Relaxed point defects in CaGa2O4 (Pna21)

Each is one defect in a periodic cell, named by the atoms that it adds and removes. Nearby atoms may have rearranged, and its site needn't be the most stable one. Unless it was free, the lattice is the bulk crystal's, which may come from another functional.

Ga in place of one O atom (Ca16Ga33O63, charge +5), loosely relaxed in r2SCAN:
112
Lattice="0 7.7285 9.1334 0 7.7285 -9.1334 -10.3291 7.7285 0" pbc="T T T"
O -8.35 13.657 -7.635
Ga -6.534 13.589 -7.513
O -4.636 10.294 -7.313
O -3.142 7.925 -6.235
Ga -9.085 12.955 -6.005
O -0.491 5.868 -5.853
Ga -3.603 9.687 -5.921
O -5.69 13.387 -5.919
O -1.824 10.238 -5.843
Ca -1.062 7.851 -4.577
Ca -6.393 11.575 -4.563
O -4.269 10.474 -4.376
O -8.318 13.485 -4.399
O -9.187 16.639 -4.338
O -3.126 13.68 -4.227
Ca -7.093 15.309 -4.109
Ca -2.111 11.586 -4.043
O -10.079 11.413 -3.7
O -4.838 7.772 -3.567
O -10.196 19.286 -3.548
Ga -4.147 6.156 -3.071
Ga -9.167 9.956 -3.067
O -7.301 9.976 -3.051
Ga -3.972 9.282 -2.959
Ga -9.504 13.034 -3.044
Ga -9.094 17.919 -2.99
O -2.109 9.301 -2.889
O -5.725 12.993 -2.874
O -5.09 15.771 -2.891
O -7.282 18.316 -2.853
Ga -4.242 14.057 -2.821
O -0.519 6.529 -2.624
O -7.142 7.456 -1.711
O -2.081 11.887 -1.652
O -2.039 4.155 -1.614
O -7.43 15.109 -1.63
Ga -6.565 9.255 -1.522
O -8.569 12.584 -1.539
Ga -6.89 13.297 -1.496
Ga -1.306 2.447 -1.401
O -9.87 9.67 -1.368
Ga -1.317 10.199 -1.435
Ga -1.539 13.648 -1.411
O -4.764 17.845 -1.367
Ga -1.677 5.928 -1.327
O -3.612 6.406 -1.284
O -4.762 9.63 -1.328
O -3.281 14.296 -1.317
O -9.829 17.556 -1.319
Ga -6.046 16.233 -1.16
Ga -5.827 6.374 -1.04
Ca -9.349 15.424 -0.206
O -6.996 17.602 -0.117
O -6.152 4.79 -0.013
Ca -9.186 7.803 -0.026
Ca -3.983 11.578 -0.033
O -7.333 9.52 0.139
O -6.114 12.638 0.056
Ca -3.685 3.862 0.21
O -2.113 9.728 0.169
O -0.932 14.443 0.174
O -2.026 2.121 0.294
O -1.158 6.717 0.28
Ca -8.476 11.428 0.354
Ca -3.355 7.933 0.482
Ca -3.103 15.532 0.541
Ca -8.706 19.008 0.498
O -5.527 15.462 0.567
O -5.612 7.256 0.722
O -0.412 11.781 1.092
O -0.118 4.194 1.442
Ga -6.163 8.977 1.434
O -8.256 13.888 1.386
Ga -6.391 13.92 1.377
Ga -6.123 17.051 1.483
O -4.643 9.988 1.591
Ga -1.012 10.125 1.582
O -3.097 13.154 1.619
Ga -1.242 13.304 1.618
O -9.742 16.912 1.568
Ga -0.894 2.51 1.73
Ga -1.215 5.636 1.806
O -9.807 9.078 1.804
O -3.002 5.246 1.905
O -8.069 11.29 2.822
Ga -8.947 12.962 2.834
O -3.315 7.852 2.913
O -7.052 16.503 2.927
O -8.246 19.012 2.895
O -6.991 8.637 3.013
Ga -8.621 9.534 3.126
Ga -3.689 9.655 3.112
O -5.663 13.645 3.059
Ga -3.851 13.966 3.114
Ga -8.759 17.218 3.096
Ga -3.915 6.142 3.24
O -1.865 10.074 3.2
O -0.313 5.988 3.444
Ca -6.388 11.798 4.396
O -8.175 13.44 4.539
Ca -1.314 7.925 4.566
O -4.348 10.497 4.622
O -3.075 13.427 4.708
O -9.407 16.466 4.653
Ca -1.87 11.581 4.905
Ca -7.032 15.369 4.923
Ga -9.789 13.303 5.36
O -2.169 9.409 6.238
Ga -3.996 9.551 6.16
O -0.423 6.646 6.432
O -5.634 12.826 6.559
Ga -6.253 11.28 7.636

Ga in place of one O atom (Ca16Ga33O63, charge -1), loosely relaxed in r2SCAN:
112
Lattice="0 7.7285 9.1334 0 7.7285 -9.1334 -10.3291 7.7285 0" pbc="T T T"
Ga -6.353 13.781 -7.561
O -8.203 13.916 -7.536
O -4.728 10.285 -7.316
O -3.128 7.979 -6.24
O -0.447 6.017 -6.008
Ga -3.572 9.764 -5.994
O -1.803 10.347 -5.978
Ga -9.022 13.147 -6.026
O -5.625 13.539 -5.865
Ca -1.404 7.631 -4.622
Ca -6.3 11.537 -4.62
O -4.135 10.569 -4.405
O -8.301 13.635 -4.41
O -2.991 13.576 -4.435
Ca -6.804 15.293 -4.273
Ca -1.859 11.666 -4.133
O -9.93 11.431 -3.704
O -4.696 15.634 -3.719
Ga -9.083 17.472 -3.654
O -4.881 7.943 -3.596
Ga -4.247 6.296 -3.053
Ga -4.147 14.008 -3.059
O -10.191 18.903 -3.078
O -0.879 6.03 -3.048
Ga -3.891 9.375 -2.982
O -7.173 9.967 -2.967
Ga -9.406 13.125 -2.971
O -7.253 17.781 -2.986
O -2.038 9.271 -2.919
Ga -9.036 10.046 -2.914
O -5.6 12.911 -2.883
Ga -9.419 15.613 -2.215
O -7.055 15.191 -1.805
O -7.165 7.453 -1.696
O -2.116 11.857 -1.659
O -8.304 12.416 -1.655
O -2.136 4.041 -1.564
Ga -6.409 9.136 -1.481
Ga -1.145 10.227 -1.501
Ga -6.738 13.371 -1.501
Ga -1.586 13.631 -1.452
O -3.305 14.317 -1.482
Ga -6.563 16.958 -1.458
Ga -1.334 2.368 -1.386
Ga -1.658 5.843 -1.39
O -3.39 6.512 -1.447
O -9.851 9.693 -1.284
O -4.643 9.655 -1.315
O -4.741 17.394 -1.327
O -8.498 20.603 -1.334
O -9.902 17.128 -0.955
Ca -4.006 3.814 0.01
Ca -9.084 7.715 -0.037
Ca -3.944 11.562 -0.034
O -7.234 9.517 0.131
O -2.115 9.829 0.146
O -6.127 12.634 0.096
O -0.939 14.483 0.071
O -2.115 1.933 0.243
O -6.124 4.857 0.154
O -1.089 6.681 0.185
O -7.3 17.261 0.237
Ca -3.29 7.915 0.347
Ca -8.558 11.314 0.271
Ca -3.358 15.53 0.387
Ca -8.456 19.213 0.428
Ca -9.361 15.542 0.546
O -0.351 4.047 0.953
O -5.409 7.521 1.027
O -0.282 11.849 0.961
O -5.436 15.236 1.173
Ga -6.113 9.15 1.543
O -3.086 13.264 1.52
Ga -1.222 13.328 1.512
Ga -0.916 2.399 1.573
Ga -1.292 5.467 1.601
Ga -1.046 10.288 1.567
Ga -6.4 13.71 1.566
Ga -6.163 16.854 1.636
O -3.135 5.39 1.676
O -9.681 9.177 1.681
O -4.671 10.268 1.746
O -8.178 14.142 1.812
O -10.09 16.84 2.179
O -8.05 11.525 2.552
O -3.029 8.034 2.874
O -8.288 19.168 2.885
Ga -3.915 14.01 3.04
Ga -3.838 6.356 3.122
O -6.981 8.999 3.133
Ga -8.688 9.824 3.139
O -1.982 10.685 3.079
Ga -8.951 13.048 3.097
O -0.417 5.796 3.21
Ga -3.596 9.807 3.162
O -5.643 13.396 3.227
O -7.048 16.813 3.238
Ga -8.812 17.446 3.35
Ca -1.105 7.706 4.538
Ca -6.335 11.542 4.526
O -3.138 13.585 4.671
O -4.2 10.57 4.752
O -8.258 13.257 4.815
O -9.311 16.473 4.869
Ca -7.094 15.324 4.985
Ca -1.849 11.734 5.065
O -2.058 9.302 6.213
Ga -3.929 9.387 6.163
Ga -9.387 12.839 6.216
O -0.491 6.276 6.257
O -5.669 12.885 6.317
Ga -6.725 13.401 7.716

Ga in place of one O atom (Ca16Ga33O63, charge -3), loosely relaxed in r2SCAN:
112
Lattice="0 7.7285 9.1334 0 7.7285 -9.1334 -10.3291 7.7285 0" pbc="T T T"
O -4.833 9.985 -7.475
Ga -6.39 13.766 -7.531
O -8.208 14.089 -7.379
O -2.965 7.989 -6.166
O -2.364 10.816 -6.24
Ga -3.763 9.658 -6.041
Ga -8.97 13.153 -5.952
O -0.428 5.862 -5.892
O -5.57 13.373 -5.902
Ga -10.122 19.018 -4.671
Ca -6.411 11.529 -4.615
Ca -1.154 7.662 -4.497
O -4.393 10.331 -4.395
O -3.016 13.615 -4.403
O -8.094 13.339 -4.307
O -9.228 15.989 -4.336
Ca -7.02 15.378 -4.131
Ca -2.411 11.501 -4.038
O -4.956 7.731 -3.636
O -4.814 15.636 -3.618
O -10.023 11.436 -3.547
Ga -4.251 6.117 -3.082
Ga -9.103 17.573 -3.076
Ga -4.042 9.143 -2.957
Ga -9.174 9.944 -2.95
Ga -9.32 13.035 -2.953
Ga -4.178 14.036 -3.004
O -2.203 9.25 -2.909
O -7.186 17.56 -2.877
O -0.489 6.331 -2.767
O -7.309 9.979 -2.833
O -5.524 12.794 -2.783
O -2.004 11.854 -1.702
O -7.062 15.076 -1.653
O -2.138 4.121 -1.63
O -7.2 7.414 -1.602
O -3.358 6.627 -1.537
Ga -1.258 10.121 -1.515
O -3.229 14.287 -1.465
O -8.502 20.419 -1.465
Ga -1.654 5.914 -1.414
Ga -6.515 9.122 -1.351
O -8.443 12.747 -1.371
Ga -6.659 13.301 -1.395
Ga -1.473 13.641 -1.433
Ga -6.423 16.802 -1.392
Ga -1.366 2.436 -1.348
O -4.733 9.581 -1.294
O -9.893 9.682 -1.269
O -9.817 17.335 -1.294
O -4.633 17.308 -1.27
Ca -9.169 7.766 0.049
Ca -3.908 11.583 -0.018
Ca -9.106 15.454 0.039
Ca -4.002 3.748 0.14
O -0.994 6.814 0.059
O -2.12 9.767 0.125
O -5.996 12.551 0.125
O -6.178 4.852 0.197
O -0.947 14.501 0.154
O -7.268 17.101 0.23
O -2.104 2.019 0.281
O -7.323 9.499 0.253
Ca -8.529 19.017 0.33
Ca -3.373 7.881 0.368
Ca -8.646 11.303 0.385
Ca -3.317 15.562 0.421
O -0.324 11.858 0.88
O -0.408 4.173 0.966
O -5.469 7.563 1.18
O -5.274 14.97 1.432
O -3.092 5.631 1.539
Ga -0.984 10.252 1.494
Ga -1.217 5.709 1.556
O -3.015 13.192 1.584
Ga -1.18 13.316 1.576
Ga -1.028 2.603 1.743
Ga -6.169 9.211 1.667
O -4.623 10.219 1.709
Ga -6.27 16.496 1.672
O -9.781 16.991 1.662
O -9.834 9.242 1.764
Ga -6.448 13.404 1.76
O -7.978 14.545 1.84
O -7.721 12.02 2.337
O -8.339 19.178 2.827
O -0.278 6.418 2.942
O -3.08 8.029 2.951
Ga -3.844 6.338 3.103
O -1.843 10.486 3.086
Ga -8.898 13.321 3.108
Ga -3.864 14.04 3.052
Ga -8.793 17.392 3.142
Ga -3.573 9.805 3.153
O -7.021 9.222 3.272
O -5.44 13.177 3.34
O -6.995 16.942 3.302
Ga -8.894 9.589 3.388
Ca -6.48 11.524 4.527
Ca -1.178 7.687 4.616
O -4.176 10.567 4.733
O -2.997 13.593 4.723
O -9.425 16.577 4.699
O -8.053 13.62 4.794
Ca -1.857 11.686 5.002
Ca -7.137 15.547 5.065
Ga -9.35 12.898 5.991
Ga -3.939 9.395 6.152
O -2.068 9.353 6.234
O -0.306 6.519 6.435
O -5.585 12.671 6.47
Ga -6.777 13.326 7.701

Ga in place of one O atom (Ca16Ga33O63, charge +2, atomic moments summing to 0.8 μB), loosely relaxed in r2SCAN:
112
Lattice="0 7.7285 9.1334 0 7.7285 -9.1334 -10.3291 7.7285 0" pbc="T T T"
O -8.184 13.892 -7.504
O -4.724 10.288 -7.346
O -3.212 7.95 -6.304
O -8.289 11.436 -6.135
O -0.484 5.969 -5.958
Ga -3.62 9.745 -5.987
Ga -9.056 13.138 -6.033
O -1.806 10.207 -5.93
O -5.612 13.516 -5.893
Ca -1.41 7.754 -4.762
Ca -6.29 11.495 -4.646
O -4.154 10.606 -4.422
O -3.039 13.554 -4.374
O -8.415 13.662 -4.363
Ca -6.708 15.095 -4.402
Ca -1.844 11.664 -4.158
O -4.802 7.961 -3.649
O -10.069 11.259 -3.647
O -4.758 15.64 -3.593
Ga -8.976 17.681 -3.641
Ga -9.384 12.809 -3.069
O -10.149 18.975 -3.084
Ga -4.147 6.366 -3.011
O -2.04 9.282 -3.002
Ga -3.896 9.418 -2.991
Ga -4.188 13.995 -3.003
Ga -9.089 9.835 -2.926
O -7.266 10.175 -2.88
O -5.818 13.108 -2.943
O -7.265 17.952 -2.949
O -0.317 6.499 -2.713
Ga -9.356 15.622 -2.503
O -7.149 7.539 -1.787
O -7.511 15.285 -1.788
O -1.95 4.157 -1.666
O -2.082 11.792 -1.668
O -3.219 6.607 -1.458
Ga -6.453 9.229 -1.478
Ga -1.191 10.132 -1.535
O -8.57 12.808 -1.452
Ga -6.844 13.463 -1.47
Ga -6.65 17.028 -1.46
Ga -1.311 2.411 -1.39
O -4.679 9.736 -1.352
Ga -1.615 13.576 -1.422
O -3.395 14.13 -1.383
Ga -1.518 5.922 -1.331
O -9.858 9.64 -1.26
O -4.83 17.416 -1.326
O -9.959 16.849 -1.239
Ca -9.12 7.668 -0.052
Ca -3.985 3.827 0.005
Ca -3.948 11.585 -0.043
O -6.094 4.902 0.114
O -2.04 9.764 0.132
O -6.196 12.645 0.063
O -0.996 14.46 0.098
O -2.165 1.999 0.207
O -0.922 6.665 0.249
O -7.282 9.544 0.161
O -7.38 17.347 0.221
Ca -8.512 11.413 0.32
Ca -3.246 7.884 0.417
Ca -3.384 15.531 0.385
Ca -9.18 15.532 0.462
Ca -8.379 19.373 0.502
O -5.591 15.281 0.895
O -0.312 3.974 1.023
O -5.409 7.535 0.968
O -0.241 11.837 0.998
Ga -6.325 6.072 1.546
Ga -6.112 9.145 1.52
Ga -1.232 13.294 1.53
Ga -6.379 13.758 1.547
Ga -0.963 2.348 1.58
Ga -1.219 5.44 1.629
Ga -0.988 10.249 1.559
O -3.092 13.176 1.588
Ga -6.168 16.892 1.565
O -3.072 5.374 1.66
O -9.824 8.978 1.805
O -4.684 10.268 1.757
O -8.202 13.985 1.792
O -9.967 16.826 2.051
O -8.13 11.399 2.701
O -3.068 7.972 2.902
Ga -3.805 6.269 3.129
O -7.003 8.871 3.105
Ga -8.683 9.65 3.077
Ga -3.605 9.747 3.148
O -1.936 10.521 3.086
Ga -3.839 13.946 3.114
Ga -8.977 12.997 3.155
O -5.626 13.502 3.225
O -6.994 16.789 3.201
O -0.445 5.708 3.299
Ga -8.763 17.387 3.303
Ca -6.274 11.625 4.536
Ca -1.143 7.68 4.551
O -4.197 10.559 4.731
O -2.985 13.613 4.746
O -8.23 13.238 4.844
O -9.275 16.379 4.801
Ca -6.971 15.222 4.898
Ca -1.958 11.588 5.022
O -2.106 9.334 6.249
Ga -3.972 9.409 6.188
O -0.522 6.33 6.315
Ga -9.387 12.949 6.259
O -5.602 12.985 6.31
Ga -6.697 13.493 7.693
O -8.49 13.005 7.84

Ga in place of one O atom (Ca16Ga33O63, charge +4, atomic moments summing to 0.5 μB), loosely relaxed in r2SCAN:
112
Lattice="0 7.7285 9.1334 0 7.7285 -9.1334 -10.3291 7.7285 0" pbc="T T T"
O -8.316 13.689 -7.613
Ga -6.492 13.622 -7.525
O -4.675 10.381 -7.27
O -3.154 7.978 -6.246
Ga -9.047 12.974 -5.993
O -0.475 5.817 -5.861
Ga -3.589 9.756 -5.913
O -1.841 10.375 -5.943
O -5.691 13.485 -5.891
Ca -1.082 7.783 -4.574
Ca -6.365 11.602 -4.567
O -4.246 10.537 -4.375
O -8.278 13.468 -4.384
O -9.195 16.521 -4.343
O -3.116 13.683 -4.234
Ca -7.024 15.298 -4.162
Ca -1.774 11.768 -4.14
O -10.054 11.402 -3.701
O -4.829 7.818 -3.559
O -9.926 19.197 -3.551
Ga -4.174 6.182 -3.09
Ga -9.179 9.924 -3.082
O -7.315 10.007 -3.068
Ga -3.95 9.35 -2.973
Ga -9.472 13.011 -3.033
O -2.096 9.201 -2.928
O -5.757 13.009 -2.857
O -5.045 15.743 -2.861
Ga -9.016 17.729 -2.94
Ga -4.231 14.016 -2.812
O -7.159 18.052 -2.827
O -0.561 6.439 -2.713
O -2.097 4.098 -1.687
O -7.115 7.529 -1.691
O -2.015 11.782 -1.735
O -7.465 15.151 -1.647
Ga -6.574 9.344 -1.51
Ga -1.319 10.084 -1.473
O -8.59 12.651 -1.474
Ga -6.898 13.351 -1.468
Ga -1.334 2.393 -1.428
Ga -1.691 5.867 -1.386
O -9.914 9.567 -1.423
O -4.78 9.748 -1.371
Ga -1.516 13.535 -1.368
O -3.641 6.392 -1.302
O -3.312 14.063 -1.262
O -9.834 17.412 -1.31
Ga -6.123 16.34 -1.23
Ga -5.802 6.43 -1.043
Ca -3.99 11.621 -0.068
Ca -9.356 15.385 -0.143
O -7.007 17.696 -0.108
O -6.067 4.848 -0.005
Ca -9.182 7.804 -0.015
O -7.353 9.622 0.149
O -2.133 9.653 0.137
O -6.158 12.719 0.112
O -2.125 1.971 0.209
Ca -3.678 3.837 0.192
O -1.148 6.699 0.177
O -0.948 14.438 0.177
Ca -8.497 11.564 0.489
Ca -3.181 15.441 0.508
Ca -8.744 19.068 0.454
Ca -3.3 7.821 0.553
O -5.593 15.514 0.551
O -5.62 7.337 0.734
O -0.389 4.051 0.964
O -0.487 11.789 0.955
Ga -6.167 9.059 1.434
Ga -6.453 14.002 1.438
Ga -1.039 10.137 1.528
Ga -6.127 17.11 1.47
Ga -0.96 2.42 1.607
Ga -1.224 5.527 1.646
O -4.66 10.083 1.615
O -3.11 13.191 1.637
Ga -1.249 13.296 1.622
O -8.316 13.893 1.576
O -9.765 16.937 1.558
O -3.079 5.416 1.763
O -9.851 9.034 1.835
O -8.262 11.367 2.909
O -7.07 16.499 2.888
O -8.246 19.025 2.862
O -3.301 7.915 2.964
O -6.997 8.797 3.035
Ga -3.665 9.717 3.109
O -1.879 10.216 3.138
O -5.677 13.675 3.095
Ga -3.865 14.011 3.125
Ga -8.77 17.237 3.073
Ga -3.891 6.19 3.235
Ga -8.698 9.566 3.163
Ga -8.996 13.099 3.161
O -0.463 5.843 3.292
Ca -6.403 11.75 4.383
Ca -1.214 7.714 4.629
O -4.343 10.528 4.635
O -9.396 16.455 4.622
O -3.07 13.462 4.704
O -8.137 13.49 4.76
Ca -1.854 11.598 4.912
Ca -7.008 15.436 4.93
O -2.168 9.332 6.2
Ga -3.989 9.55 6.151
Ga -9.223 13.061 6.223
O -0.407 6.405 6.415
O -5.681 12.848 6.526
Ga -6.273 11.335 7.621
O -4.777 10.149 7.745

Ga in place of one O atom (Ca16Ga33O63, charge -2, atomic moments summing to 0.6 μB), loosely relaxed in r2SCAN:
112
Lattice="0 7.7285 9.1334 0 7.7285 -9.1334 -10.3291 7.7285 0" pbc="T T T"
Ga -6.404 13.765 -7.547
O -4.749 10.091 -7.439
O -8.236 14.033 -7.412
O -3.006 7.964 -6.176
O -2.108 10.611 -6.09
Ga -3.693 9.681 -6.015
Ga -8.987 13.125 -5.958
O -0.447 5.843 -5.879
O -5.598 13.408 -5.904
Ga -8.925 17.21 -5.769
Ca -6.402 11.535 -4.622
Ca -1.197 7.625 -4.495
O -4.314 10.419 -4.393
O -3.026 13.599 -4.39
O -8.115 13.348 -4.318
O -9.274 16.009 -4.297
Ca -7.02 15.364 -4.123
Ca -2.276 11.536 -4.029
O -4.89 7.798 -3.59
O -4.817 15.63 -3.61
O -10.009 11.404 -3.549
Ga -9.066 17.584 -3.06
Ga -4.247 6.158 -3.048
Ga -4.004 9.248 -2.955
Ga -9.135 9.916 -2.968
Ga -9.329 13.015 -2.96
Ga -4.198 14.021 -3.002
O -2.142 9.279 -2.901
O -7.273 9.97 -2.863
O -7.171 17.577 -2.893
O -0.514 6.298 -2.786
O -5.574 12.818 -2.79
O -2.119 4.081 -1.65
O -1.968 11.846 -1.697
O -7.194 7.422 -1.641
O -7.099 15.107 -1.645
O -3.371 6.53 -1.466
Ga -1.35 2.397 -1.387
Ga -1.639 5.868 -1.411
Ga -6.495 9.121 -1.373
Ga -1.275 10.113 -1.442
O -8.461 12.769 -1.371
Ga -6.68 13.33 -1.39
Ga -1.517 13.645 -1.407
O -3.286 14.232 -1.433
Ga -6.424 16.819 -1.393
O -8.547 20.48 -1.444
O -9.882 9.645 -1.293
O -4.713 9.615 -1.285
O -4.634 17.319 -1.279
O -9.826 17.354 -1.322
Ca -4.02 3.792 0.045
Ca -9.166 7.729 0
Ca -3.954 11.585 0.005
Ca -9.106 15.482 0.012
O -0.99 6.776 0.064
O -6.047 12.565 0.143
O -2.116 2.01 0.246
O -6.192 4.857 0.17
O -7.323 9.503 0.226
O -2.137 9.752 0.174
O -0.981 14.493 0.173
O -7.25 17.18 0.226
Ca -3.368 7.845 0.391
Ca -8.587 11.338 0.386
Ca -3.334 15.557 0.419
Ca -8.535 19.073 0.362
O -0.354 11.843 0.907
O -0.367 4.139 0.975
O -5.496 7.557 1.115
O -5.336 15.041 1.302
Ga -0.982 10.232 1.539
Ga -0.991 2.535 1.648
O -3.083 5.533 1.579
Ga -1.211 5.665 1.554
Ga -6.189 9.189 1.648
O -3.048 13.16 1.628
Ga -1.207 13.306 1.59
Ga -6.193 16.618 1.645
Ga -6.47 13.503 1.75
O -9.773 16.98 1.662
O -9.845 9.138 1.763
O -4.678 10.246 1.756
O -8.041 14.584 1.838
O -7.703 12.066 2.37
O -8.335 19.159 2.831
O -3.126 7.998 2.918
O -0.324 6.396 2.964
Ga -3.848 6.295 3.112
O -1.844 10.406 3.136
Ga -8.911 13.386 3.075
Ga -3.855 14.024 3.102
Ga -8.757 17.36 3.134
O -7.068 9.168 3.246
Ga -3.594 9.776 3.158
O -6.946 16.95 3.292
O -5.516 13.36 3.385
Ga -9.936 11.355 4.398
Ca -6.453 11.553 4.497
Ca -1.188 7.732 4.585
O -4.199 10.57 4.727
O -9.388 16.538 4.686
O -8.129 13.61 4.809
O -3.004 13.58 4.755
Ca -1.843 11.677 5.01
Ca -7.061 15.492 5.013
Ga -9.413 12.969 6.042
Ga -3.949 9.396 6.145
O -2.08 9.321 6.212
O -0.376 6.547 6.445
O -5.62 12.719 6.424
Ga -6.793 13.34 7.69

Ga in place of one Ca atom (Ca15Ga33O64, charge +1), loosely relaxed in r2SCAN:
112
Lattice="0 7.7285 9.1334 0 7.7285 -9.1334 -10.3291 7.7285 0" pbc="T T T"
O -4.708 10.275 -7.355
O -8.273 13.834 -7.404
O -9.909 16.635 -7.321
O -3.054 8.018 -6.222
O -1.83 10.574 -6.148
Ga -3.528 9.816 -6.021
Ga -9.004 12.978 -5.892
O -5.606 13.535 -5.914
O -0.461 5.745 -5.834
Ca -6.324 11.637 -4.568
Ca -1.147 7.642 -4.527
O -4.158 10.625 -4.457
O -3.033 13.585 -4.359
O -9.364 16.458 -4.445
Ca -1.792 11.689 -4.159
O -8.197 13.361 -4.241
Ca -7.051 15.357 -4.154
O -9.895 19.138 -3.679
O -4.827 7.97 -3.619
O -4.903 15.62 -3.51
O -10.083 11.339 -3.443
Ga -4.197 6.366 -2.993
O -2.105 9.302 -2.969
Ga -3.97 9.465 -3.005
Ga -9.152 9.821 -2.999
O -7.302 10.052 -2.999
Ga -4.198 14.007 -2.982
Ga -9.105 17.624 -3.012
O -7.245 17.69 -2.951
Ga -9.34 12.898 -2.841
O -0.38 6.389 -2.699
O -5.626 12.867 -2.72
O -2.077 4.097 -1.662
O -2.018 11.792 -1.686
O -7.252 7.659 -1.591
O -7.264 15.155 -1.637
Ga -1.328 2.382 -1.49
Ga -1.587 5.877 -1.41
O -3.309 6.559 -1.416
O -9.963 9.38 -1.411
Ga -6.588 9.401 -1.398
O -4.782 9.824 -1.365
Ga -1.345 10.075 -1.439
Ga -6.716 13.399 -1.353
Ga -1.56 13.572 -1.418
O -3.315 14.183 -1.391
Ga -6.495 16.869 -1.433
O -9.892 17.315 -1.375
O -4.734 17.446 -1.333
O -8.433 12.612 -1.213
Ca -9.184 15.485 -0.058
Ca -4.01 3.848 -0.015
Ca -9.211 7.661 -0.03
Ca -3.947 11.622 -0.025
O -0.922 6.647 0.144
O -2.1 2.021 0.169
O -6.114 5.009 0.169
O -2.147 9.672 0.183
O -7.417 10.053 0.223
O -6.174 12.57 0.237
O -0.962 14.375 0.154
O -7.298 17.346 0.176
Ca -3.251 15.524 0.436
Ca -3.413 7.811 0.451
Ca -8.429 19.307 0.46
Ga -8.336 11.794 0.594
O -0.01 4.012 0.882
O -5.699 7.714 0.863
O -5.469 15.256 0.913
O -0.306 11.736 0.997
Ga -0.867 2.43 1.474
Ga -1.139 5.44 1.522
Ga -6.218 9.351 1.538
O -8.238 13.672 1.533
Ga -6.124 16.872 1.53
O -3.015 5.409 1.602
Ga -6.417 6.181 1.602
Ga -0.977 10.118 1.553
Ga -1.193 13.22 1.609
Ga -6.342 13.819 1.622
O -3.058 13.199 1.665
O -4.682 10.319 1.755
O -9.875 16.714 1.758
O -8.302 11.321 2.665
O -3.195 7.945 2.865
O -7.075 16.455 3.033
O -8.261 19.009 2.96
Ga -3.796 6.199 3.127
O -7.028 8.964 3.127
Ga -8.785 9.53 3.108
Ga -3.627 9.736 3.144
O -1.865 10.32 3.138
Ga -8.76 17.22 3.123
O -0.443 5.783 3.201
Ga -9.009 13.002 3.158
Ga -3.8 14.045 3.168
O -5.586 13.521 3.27
Ca -1.205 7.705 4.526
Ca -6.313 11.645 4.629
O -4.242 10.558 4.704
O -8.161 13.436 4.731
O -9.379 16.415 4.682
O -3.019 13.605 4.799
Ca -1.878 11.644 4.967
Ca -6.997 15.389 5.023
O -2.131 9.3 6.148
Ga -3.983 9.389 6.142
Ga -9.33 13.029 6.132
O -0.516 6.33 6.282
O -5.705 13.056 6.355
O -8.491 12.949 7.753
Ga -6.736 13.601 7.779

Ga in place of one Ca atom (Ca15Ga33O64, charge -1), relaxed in r2SCAN:
112
Lattice="0 7.7285 9.1334 0 7.7285 -9.1334 -10.3291 7.7285 0" pbc="T T T"
Ga -6.428 13.822 -7.52
O -8.263 13.773 -7.385
O -4.727 10.275 -7.34
O -3.113 7.969 -6.273
Ga -3.628 9.74 -5.967
O -1.89 10.399 -5.987
Ga -9.043 13.005 -5.896
O -5.638 13.489 -5.864
O -0.493 5.801 -5.842
Ca -1.209 7.716 -4.578
Ca -6.373 11.618 -4.54
O -4.234 10.587 -4.421
O -3.054 13.577 -4.377
O -9.396 16.471 -4.443
O -8.205 13.465 -4.305
Ca -1.87 11.668 -4.117
Ca -7.027 15.396 -4.137
O -4.734 7.907 -3.788
O -10.02 11.42 -3.551
O -4.842 15.658 -3.594
O -10.017 19.135 -3.609
Ga -4.205 6.305 -3.033
Ga -3.955 9.38 -3.015
O -2.088 9.351 -2.969
Ga -4.205 14.035 -3.007
Ga -9.132 17.652 -3.011
O -7.266 17.701 -2.99
Ga -9.137 9.916 -2.946
O -7.278 10.017 -2.927
Ga -9.38 13.033 -2.948
O -0.494 6.428 -2.785
O -5.657 12.934 -2.768
O -6.84 7.451 -1.869
O -2.121 4.164 -1.653
O -7.21 15.251 -1.658
O -2.054 11.838 -1.637
O -3.314 6.656 -1.477
O -8.349 20.353 -1.532
Ga -1.362 2.471 -1.405
Ga -1.611 5.94 -1.417
Ga -6.493 9.19 -1.419
O -4.694 9.708 -1.366
Ga -1.334 10.125 -1.433
O -8.503 12.89 -1.361
Ga -6.738 13.473 -1.385
Ga -1.568 13.625 -1.38
O -3.312 14.269 -1.437
Ga -6.522 16.968 -1.433
O -9.902 17.293 -1.368
O -9.907 9.776 -1.269
O -4.741 17.461 -1.331
Ca -4.022 3.857 0.01
Ca -4.001 11.574 -0.019
Ca -9.16 15.465 -0.022
O -0.988 6.734 0.149
Ga -9.364 7.769 0.077
O -2.197 2.03 0.198
O -6.123 4.919 0.186
O -2.13 9.719 0.195
O -7.175 9.76 0.18
O -6.111 12.649 0.157
O -1.057 14.47 0.209
O -7.326 17.39 0.185
Ca -3.346 7.831 0.436
Ca -8.523 11.512 0.415
Ca -3.337 15.54 0.427
Ca -8.455 19.357 0.481
O -0.367 4.068 0.993
O -5.491 7.554 1.043
O -0.332 11.793 0.983
O -5.519 15.287 0.972
Ga -6.177 16.903 1.549
Ga -1.019 2.446 1.561
O -3.106 5.472 1.614
Ga -1.246 5.564 1.578
Ga -6.139 9.187 1.568
Ga -0.965 10.165 1.559
O -3.105 13.152 1.648
Ga -1.241 13.257 1.619
Ga -6.397 13.801 1.591
O -8.257 13.867 1.628
O -9.912 9.028 1.755
O -4.657 10.263 1.775
O -9.871 16.756 1.782
O -3.107 7.964 2.919
O -8.33 11.346 2.883
O -8.316 19.034 2.988
Ga -3.868 6.271 3.139
O -7.034 8.96 3.142
Ga -8.79 9.555 3.126
O -1.839 10.379 3.149
Ga -9.03 13.059 3.14
O -7.065 16.617 3.112
O -0.47 5.877 3.228
Ga -3.584 9.748 3.161
Ga -3.852 14.003 3.152
Ga -8.8 17.258 3.188
O -5.636 13.493 3.251
Ca -1.207 7.704 4.584
Ca -6.362 11.602 4.567
O -4.213 10.571 4.706
O -8.202 13.47 4.748
O -3.021 13.563 4.748
O -9.41 16.469 4.758
Ca -1.855 11.668 4.996
Ca -6.969 15.365 4.964
Ga -9.346 13.017 6.139
Ga -3.965 9.418 6.152
O -2.104 9.351 6.216
O -0.51 6.343 6.326
O -5.548 12.816 6.37
Ga -6.686 13.419 7.715
